Relaxed structures from a DFT study of the aqueous equilibrium [Sc(H2O)7]³⁺ + Cl⁻ ⇌ [ScCl(H2O)7]²⁺

They can include metastable forms and fragments. Learned potentials proposed many of the starting structures.

A dissolved species (16 H, 8 O and 1 Sc atoms, charge +3, singlet), relaxed in B3LYP-D4 in a continuum of water:
25
pbc="F F F"
Sc 0.028 0.068 0.002
O -0.677 1.597 1.461
O 0.11 -1.048 1.964
O -2.022 -0.714 0.338
O -1.218 1.548 -1.127
O 1.368 -1.69 -0.249
O 1.384 1.008 -1.484
O 1.888 0.778 1.05
O -0.582 -0.92 -1.954
H -1.627 1.627 1.665
H -0.214 1.704 2.307
H 0.11 -2.019 1.946
H -0.531 -0.792 2.647
H -2.679 -0.682 -0.377
H -2.154 -1.558 0.799
H -1.691 1.191 -1.896
H -1.827 2.159 -0.684
H 1.701 -1.911 -1.133
H 2.125 -1.775 0.354
H 2.272 0.64 -1.62
H 1.047 1.254 -2.361
H 2.187 1.688 0.891
H 1.93 0.638 2.01
H 0.089 -1.002 -2.651
H -1.016 -1.787 -1.898

A dissolved species (14 H, 7 O and 1 Sc atoms, charge +3, singlet), relaxed in B3LYP-D4 in a continuum of water:
22
pbc="F F F"
Sc 0.008 -0.013 -0.115
O 0.518 2.018 0.509
O 0.766 -1.199 -1.791
O -0.398 -0.063 2.057
O -2.137 0.28 -0.146
O 2.041 -0.386 0.551
O -0.208 1.232 -1.903
O -0.579 -2.078 0.306
H -1.037 0.57 2.425
H 0.774 2.201 1.428
H -2.715 -0.081 0.547
H -0.545 0.833 -2.723
H -1.08 -2.25 1.12
H 2.373 -0.019 1.387
H 1.341 -0.778 -2.453
H 1.056 2.603 -0.051
H -2.526 1.125 -0.428
H 0.345 -0.098 2.682
H 1.137 -2.083 -1.632
H -0.624 2.108 -1.836
H -0.949 -2.655 -0.383
H 2.439 -1.267 0.45

A dissolved species (16 H, 8 O and 1 Sc atoms, charge +3, singlet), relaxed in B3LYP-D4 in a continuum of water:
25
pbc="F F F"
Sc 0.018 -0.043 0.007
O -0.024 1.383 -1.746
O 1.957 1.051 0.213
O -1.441 -0.832 -1.469
O 1.447 -0.982 -1.442
O 0.665 -0.193 2.141
O 0.166 -2.223 0.493
O -0.767 1.898 0.751
O -1.893 -0.558 1.097
H -1.313 -0.609 -2.405
H 1.087 -1.429 -2.226
H -0.165 2.661 0.767
H 2.131 1.816 -0.359
H -0.172 2.334 -1.619
H -1.986 -0.298 2.028
H 0.453 -1.003 2.631
H -0.64 -2.652 0.825
H -2.733 -0.329 0.666
H -1.264 1.927 1.584
H -1.701 -1.767 -1.436
H 2.269 1.291 1.1
H 2.21 -0.465 -1.746
H 0.557 -2.827 -0.158
H 0.488 0.549 2.743
H 0.649 1.302 -2.441

A dissolved species (12 H, 6 O and 1 Sc atoms, charge +3, singlet), relaxed in B3LYP-D4 in a continuum of water:
19
pbc="F F F"
Sc 0.003 0.019 0.002
O -1.244 -1.634 -0.443
O 1.678 -1.277 0.094
O 1.244 1.677 0.452
O -0.331 -0.272 2.074
O -1.679 1.305 -0.093
O 0.358 0.324 -2.065
H 2.211 -1.569 -0.664
H 0.079 0.239 2.792
H -0.958 -2.561 -0.496
H -2.319 1.445 0.625
H 0.958 0.985 -2.449
H 0.955 2.603 0.512
H 0.016 -0.227 -2.789
H 1.944 -1.802 0.868
H -2.054 1.684 -0.906
H 2.207 1.653 0.578
H -0.86 -0.983 2.474
H -2.208 -1.609 -0.566

A dissolved species with 12 outer waters (38 H, 19 O and 1 Sc atoms, charge +3, singlet), relaxed in B3LYP-D4 in a continuum of water:
58
pbc="F F F"
Sc 0.133 -0.488 -0.068
O 1.166 1.476 0.082
O 0.761 -2.109 -1.426
O -0.092 0.048 2.007
O -1.957 0.167 -0.215
O 2.036 -1.194 0.78
O -0.016 0.41 -2.114
O -0.846 -2.279 0.701
H -0.593 0.855 2.287
H 1.786 1.491 0.85
H -2.535 0.237 0.592
H -0.362 -0.228 -2.787
H -1.616 -2.265 1.333
H 2.485 -0.53 1.351
H 0.28 -2.158 -2.285
H 1.721 1.686 -0.726
H -2.101 0.997 -0.737
H -0.182 -0.622 2.737
H 1.731 -2.166 -1.608
H -0.595 1.208 -2.16
H -0.979 -3.014 0.084
H 2.706 -1.517 0.127
O -1.536 2.251 2.676
H -1.361 2.709 3.512
H -1.266 2.868 1.951
O -0.631 3.544 0.449
H -0.218 4.42 0.483
H 0.106 2.898 0.325
O -0.925 -1.709 -3.496
H -1.814 -1.815 -3.067
H -1.02 -1.934 -4.433
O -2.778 -2.108 2.533
H -3.525 -2.724 2.576
H -3.158 -1.204 2.414
O -0.497 -1.683 4.014
H -1.353 -2.002 3.648
H 0.089 -2.455 3.998
O -3.455 0.469 1.993
H -4.351 0.821 1.887
H -2.905 1.197 2.373
O 4.66 0.161 -2.453
H 4.972 0.069 -3.368
H 5.437 0.46 -1.954
O 2.934 1.036 2.132
H 2.649 1.158 3.051
H 3.85 1.355 2.099
O -1.824 2.402 -1.704
H -1.491 3.035 -1.023
H -2.475 2.87 -2.247
O 3.454 -2.042 -1.36
H 3.948 -1.302 -1.791
H 4.034 -2.818 -1.388
O 2.426 1.841 -2.234
H 1.702 1.294 -2.596
H 3.231 1.282 -2.315
O -3.115 -1.797 -1.919
H -3.94 -1.433 -2.274
H -2.784 -1.117 -1.291

A dissolved species with 12 outer waters (40 H, 20 O and 1 Sc atoms, charge +3, singlet), relaxed in B3LYP-D4 in a continuum of water:
61
pbc="F F F"
Sc 0.137 -1.018 0.187
O -1.319 -0.401 1.868
O 0.707 -2.2 2.007
O -1.587 -2.567 0.351
O -1.438 0.222 -0.667
O 2.147 -2.031 -0.084
O 1.097 0.273 -1.376
O 1.277 0.604 1.215
O -0.017 -2.278 -1.674
H -1.415 0.583 1.936
H -1.126 -0.694 2.781
H 1.604 -2.563 2.006
H 0.493 -1.925 2.933
H -1.866 -2.731 1.266
H -1.364 -3.434 -0.024
H -2.337 -0.146 -0.817
H -1.339 1.043 -1.205
H 2.401 -2.211 -1.018
H 2.888 -1.496 0.286
H 2.066 0.243 -1.547
H 0.671 0.281 -2.264
H 1.068 1.475 0.787
H 1.126 0.76 2.18
H 0.787 -2.257 -2.235
H -0.772 -2.081 -2.284
O 2.55 -2.203 -2.794
H 3.096 -2.907 -3.176
H 3.117 -1.404 -2.743
O 0.681 1.364 3.788
H -0.094 1.854 3.416
H 1.24 2.022 4.228
O -1.341 2.291 2.243
H -2.155 2.831 2.37
H -0.834 2.688 1.5
O 3.908 -0.128 0.772
H 3.084 0.316 1.075
H 4.525 -0.118 1.519
O -0.229 0.46 -3.782
H -0.907 -0.255 -3.765
H 0.215 0.399 -4.64
O 0.383 2.976 0.193
H 0.91 3.788 0.17
H -0.035 2.891 -0.694
O -2.037 -1.589 -3.367
H -2.78 -1.493 -2.729
H -2.33 -2.226 -4.036
O -0.162 -1.139 4.295
H -0.387 -1.459 5.18
H 0.199 -0.225 4.384
O -1.024 2.476 -2.142
H -1.795 2.994 -2.417
H -0.753 1.938 -2.922
O 3.793 0.129 -1.96
H 4.082 0.107 -1.02
H 4.197 0.917 -2.353
O -3.655 3.715 2.705
H -4.401 3.401 2.169
H -3.595 4.663 2.504
O -3.619 -1.313 -1.149
H -3.182 -1.95 -0.546
H -4.549 -1.265 -0.881

A dissolved species (1 Cl, 12 H, 6 O and 1 Sc atoms, charge +2, singlet), relaxed in B3LYP-D4 in a continuum of water:
20
pbc="F F F"
Sc 0.382 -0.045 0.105
Cl 2.606 -0.778 0.645
O 0.671 -0.572 -2.042
O -0.552 -0.691 2.002
O 0.722 1.619 1.57
O -1.698 0.434 -0.368
O -0.242 -2.203 -0.091
O 0.796 1.805 -1.016
H 0.415 -2.883 -0.317
H 0.691 -1.508 -2.3
H -0.012 2.245 1.698
H 0.894 2.655 -0.558
H -1.96 0.731 -1.255
H -0.999 -0.072 2.6
H 1.029 1.387 2.462
H -1.021 -2.391 -0.641
H 0.436 1.998 -1.897
H 1.353 -0.13 -2.574
H -2.437 -0.089 -0.016
H -1.072 -1.511 1.991

A dissolved species (1 Cl, 14 H, 7 O and 1 Sc atoms, charge +2, singlet), relaxed in B3LYP-D4 in a continuum of water:
23
pbc="F F F"
Sc -0.18 0.061 0.173
Cl -1.884 -0.152 1.999
O 0.215 -0.081 -2.071
O -1.877 -1.208 -0.76
O 2.026 0.372 -0.282
O 1.046 -0.093 2.128
O 0.57 -2.025 0.098
O 0.187 2.157 0.921
O -1.594 1.486 -0.828
H 0.639 -0.902 -2.371
H -0.526 0.067 -2.68
H -1.653 -1.872 -1.432
H -2.466 -1.645 -0.124
H 2.204 0.681 -1.185
H 2.547 0.944 0.304
H 1.893 -0.566 2.138
H 0.529 -0.443 2.872
H 1.377 -2.271 0.577
H -0.05 -2.765 0.201
H 0.874 2.18 1.607
H 0.439 2.827 0.265
H -2.347 1.042 -1.252
H -1.967 2.207 -0.297

A dissolved species (1 Cl, 12 H, 6 O and 1 Sc atoms, charge +2, singlet), relaxed in B3LYP-D4 in a continuum of water:
20
pbc="F F F"
Sc -0.327 0.128 -0.189
Cl -2.243 1.138 -1.228
O 0.947 0.488 -1.977
O -0.17 -1.752 -1.331
O 1.493 -0.558 0.806
O 0.524 2.198 0.079
O -0.782 0.825 1.859
O -1.754 -1.368 0.686
H 1.284 1.378 -2.167
H 0.731 0.089 -2.836
H 0.649 -2.063 -1.75
H -0.667 -2.54 -1.059
H 1.599 -0.555 1.771
H 2.052 -1.271 0.457
H 0.299 2.891 -0.563
H 1.485 2.262 0.216
H -0.93 0.214 2.598
H -0.291 1.587 2.207
H -2.531 -1.035 1.166
H -1.368 -2.055 1.256

A dissolved species (1 Cl, 12 H, 6 O and 1 Sc atoms, charge +2, singlet), relaxed in B3LYP-D4 in a continuum of water:
20
pbc="F F F"
Sc 0.097 -0.252 -0.301
Cl 0.817 -1.645 -2.119
O -1.115 1.066 -1.619
O -0.432 1.145 1.29
O -0.041 -2.128 0.931
O 1.519 1.325 -1.05
O 1.963 -0.364 0.875
O -2.02 -0.889 -0.2
H -0.683 1.743 -2.164
H -1.844 0.711 -2.153
H 0.076 1.236 2.112
H -1.345 1.414 1.482
H -0.351 -2.022 1.847
H 0.735 -2.711 0.983
H 1.681 1.417 -2.004
H 1.389 2.227 -0.713
H 2.586 0.379 0.842
H 1.995 -0.731 1.773
H -2.266 -1.662 0.333
H -2.758 -0.26 -0.144

A dissolved species with 12 outer waters (1 Cl, 36 H, 18 O and 1 Sc atoms, charge +2, singlet), relaxed in B3LYP-D4 in a continuum of water:
56
pbc="F F F"
Sc -0.222 -0.453 -1.24
Cl 0.03 -2.099 -3.081
O -1.445 1.022 -2.317
O -0.333 1.006 0.378
O -0.232 -2.174 0.142
O 1.115 0.826 -2.564
O 1.853 -0.633 -0.47
O -2.31 -0.983 -0.9
H -1.094 1.797 -2.826
H -2.343 1.268 -2
H 0.234 0.884 1.188
H -1.228 1.283 0.716
H -0.348 -1.958 1.103
H 0.503 -2.846 0.107
H 1.992 0.465 -2.763
H 1.272 1.698 -2.125
H 2.507 0.114 -0.466
H 2.001 -1.135 0.345
H -2.628 -1.67 -0.255
H -3.03 -0.316 -0.974
O 1.744 -3.997 0.072
H 2.367 -3.871 0.803
H 2.256 -3.781 -0.746
O 3.732 0.537 2.256
H 3.802 0.943 1.361
H 4.262 1.102 2.839
O -0.446 -1.514 2.778
H -0.14 -2.178 3.414
H 0.178 -0.747 2.851
O 2.9 -3.322 -2.331
H 2.092 -2.873 -2.657
H 3.553 -2.611 -2.236
O -3.457 -2.639 0.871
H -2.936 -3.415 1.128
H -3.403 -2.027 1.643
O -2.748 1.614 1.409
H -2.919 0.826 1.987
H -2.8 2.391 1.986
O -3.021 -0.706 2.791
H -3.436 -0.715 3.667
H -2.079 -0.987 2.927
O 1.308 2.937 -0.857
H 1.036 3.861 -0.957
H 0.609 2.487 -0.335
O 1.078 0.7 2.64
H 2.07 0.653 2.553
H 0.897 1.399 3.286
O -0.663 3.165 -3.776
H 0.302 3.202 -3.876
H -0.894 4.002 -3.342
O 3.543 1.465 -0.316
H 2.883 2.174 -0.501
H 4.249 1.568 -0.972
O -3.826 1.272 -1.041
H -4.763 1.45 -1.206
H -3.627 1.533 -0.109

A dissolved species with 12 outer waters (1 Cl, 38 H, 19 O and 1 Sc atoms, charge +2, singlet), relaxed in B3LYP-D4 in a continuum of water:
59
pbc="F F F"
Sc -0.121 -0.387 1.089
Cl -1.473 -0.359 3.3
O -0.159 -0.951 -1.073
O -1.876 -1.96 0.797
O 1.958 0.057 0.161
O 1.453 -0.16 2.801
O 0.699 -2.361 1.457
O 0.21 1.819 1.449
O -1.833 0.74 0.196
H 0.384 -1.722 -1.382
H -1.055 -1.029 -1.486
H -1.576 -2.808 0.403
H -2.257 -2.186 1.659
H 1.848 0.499 -0.715
H 2.468 0.706 0.699
H 2.21 -0.785 2.76
H 1.003 -0.336 3.642
H 1.627 -2.497 1.76
H 0.399 -3.148 0.943
H 1.139 2.042 1.677
H -0.005 2.377 0.673
H -2.348 0.253 -0.492
H -2.483 1.286 0.727
O -0.626 2.877 -1.093
H -1.178 2.12 -0.792
H 0.095 2.436 -1.593
O 1.224 1.15 -2.24
H 0.616 0.382 -2.187
H 1.676 1.085 -3.094
O 1.38 -3.036 -1.864
H 1.554 -3.133 -2.813
H 2.246 -2.811 -1.442
O -2.84 1.019 -4.077
H -2.166 0.825 -4.746
H -2.649 1.945 -3.778
O -3.557 2.276 1.509
H -3.065 2.584 2.309
H -3.735 3.076 0.991
O -2.03 2.747 3.748
H -1.247 3.261 3.498
H -1.731 1.813 3.703
O -2.673 -0.646 -1.968
H -3.373 -1.313 -2.023
H -2.76 -0.064 -2.772
O 3.541 -2.102 -0.443
H 4.342 -1.849 -0.927
H 3.048 -1.26 -0.279
O -2.378 3.54 -3.119
H -1.959 4.149 -3.747
H -1.709 3.404 -2.403
O -0.447 -4.163 -0.188
H 0.186 -3.981 -0.92
H -0.47 -5.124 -0.064
O 3.269 -2.219 2.29
H 3.722 -2.872 2.844
H 3.65 -2.292 1.386
O 2.969 2.156 1.631
H 3.397 2.894 1.168
H 3.467 2.039 2.455
